Relaxed structures: P4/nmm SnO(001) on Pnma SnS(100)

6 cells of SnO(001) on 5 of SnS(100), with [100] along [010]; the film is strained by +4.3% and −2.9% in the plane and +0.4% along its normal. The learned potential PET-MAD placed the film on the substrate, for up to three pairs of terminations. DFT then relaxed up to 6 Å on each side of the interface, with the rest of the substrate held and the rest of the film rigid, and the same atoms of each slab alone.

The strained slab of P4/nmm SnO(001) alone (60 O and 60 Sn atoms), relaxed in r2SCAN+rVV10:
120
Lattice="3.9622 0 0 0 22.1295 0 0 0 35.84" pbc="T T F"
Sn 2.992 1.003 7.11
Sn 2.991 4.691 7.11
Sn 2.991 8.38 7.11
Sn 2.99 12.067 7.11
Sn 2.992 15.755 7.11
Sn 2.992 19.444 7.11
O 1.011 1.003 8.193
O 1.01 4.691 8.193
O 1.01 8.38 8.192
O 1.009 12.068 8.193
O 1.011 15.756 8.192
O 1.01 19.444 8.193
O 2.992 2.847 8.323
O 2.991 6.536 8.323
O 2.991 10.223 8.323
O 2.991 13.911 8.323
O 2.992 17.599 8.323
O 2.992 21.288 8.324
Sn 1.011 2.847 9.402
Sn 1.01 6.535 9.402
Sn 1.01 10.224 9.403
Sn 1.01 13.912 9.402
Sn 1.011 17.6 9.402
Sn 1.01 21.288 9.402
Sn 2.995 1.001 12.007
Sn 2.995 4.689 12.007
Sn 2.995 8.377 12.007
Sn 2.995 12.066 12.007
Sn 2.995 15.754 12.007
Sn 2.995 19.442 12.007
O 1.015 1.001 13.092
O 1.015 4.689 13.092
O 1.015 8.377 13.092
O 1.015 12.066 13.092
O 1.015 15.754 13.092
O 1.015 19.442 13.092
O 2.996 2.845 13.21
O 2.996 6.533 13.21
O 2.996 10.222 13.21
O 2.996 13.91 13.21
O 2.996 17.598 13.21
O 2.996 21.286 13.21
Sn 1.014 2.845 14.294
Sn 1.014 6.534 14.294
Sn 1.014 10.222 14.294
Sn 1.014 13.91 14.294
Sn 1.014 17.598 14.294
Sn 1.014 21.287 14.294
Sn 2.995 1.001 16.795
Sn 2.995 4.689 16.795
Sn 2.995 8.377 16.795
Sn 2.995 12.066 16.795
Sn 2.995 15.754 16.795
Sn 2.995 19.442 16.795
O 1.015 1.001 17.88
O 1.015 4.689 17.88
O 1.015 8.377 17.88
O 1.015 12.066 17.88
O 1.015 15.754 17.88
O 1.015 19.442 17.88
O 2.996 2.845 17.998
O 2.996 6.533 17.998
O 2.996 10.222 17.998
O 2.996 13.91 17.998
O 2.996 17.598 17.998
O 2.996 21.286 17.998
Sn 1.014 2.845 19.083
Sn 1.014 6.534 19.083
Sn 1.014 10.222 19.083
Sn 1.014 13.91 19.083
Sn 1.014 17.598 19.083
Sn 1.014 21.287 19.083
Sn 2.995 1.001 21.584
Sn 2.995 4.689 21.584
Sn 2.995 8.377 21.584
Sn 2.995 12.066 21.584
Sn 2.995 15.754 21.584
Sn 2.995 19.442 21.584
O 1.015 1.001 22.669
O 1.015 4.689 22.669
O 1.015 8.377 22.669
O 1.015 12.066 22.669
O 1.015 15.754 22.669
O 1.015 19.442 22.669
O 2.996 2.845 22.787
O 2.996 6.533 22.787
O 2.996 10.222 22.787
O 2.996 13.91 22.787
O 2.996 17.598 22.787
O 2.996 21.286 22.787
Sn 1.014 2.845 23.871
Sn 1.014 6.534 23.871
Sn 1.014 10.222 23.871
Sn 1.014 13.91 23.871
Sn 1.014 17.598 23.871
Sn 1.014 21.287 23.871
Sn 2.989 1.003 26.518
Sn 2.989 4.692 26.518
Sn 2.989 8.38 26.518
Sn 2.989 12.068 26.518
Sn 2.989 15.756 26.518
Sn 2.989 19.445 26.518
O 1.007 1.006 27.599
O 1.007 4.695 27.599
O 1.007 8.383 27.599
O 1.007 12.071 27.599
O 1.007 15.759 27.599
O 1.007 19.448 27.599
O 2.99 2.848 27.727
O 2.99 6.536 27.727
O 2.99 10.224 27.727
O 2.99 13.912 27.727
O 2.99 17.601 27.727
O 2.99 21.289 27.727
Sn 1.01 2.85 28.814
Sn 1.01 6.538 28.814
Sn 1.01 10.226 28.814
Sn 1.01 13.915 28.814
Sn 1.01 17.603 28.814
Sn 1.01 21.291 28.814
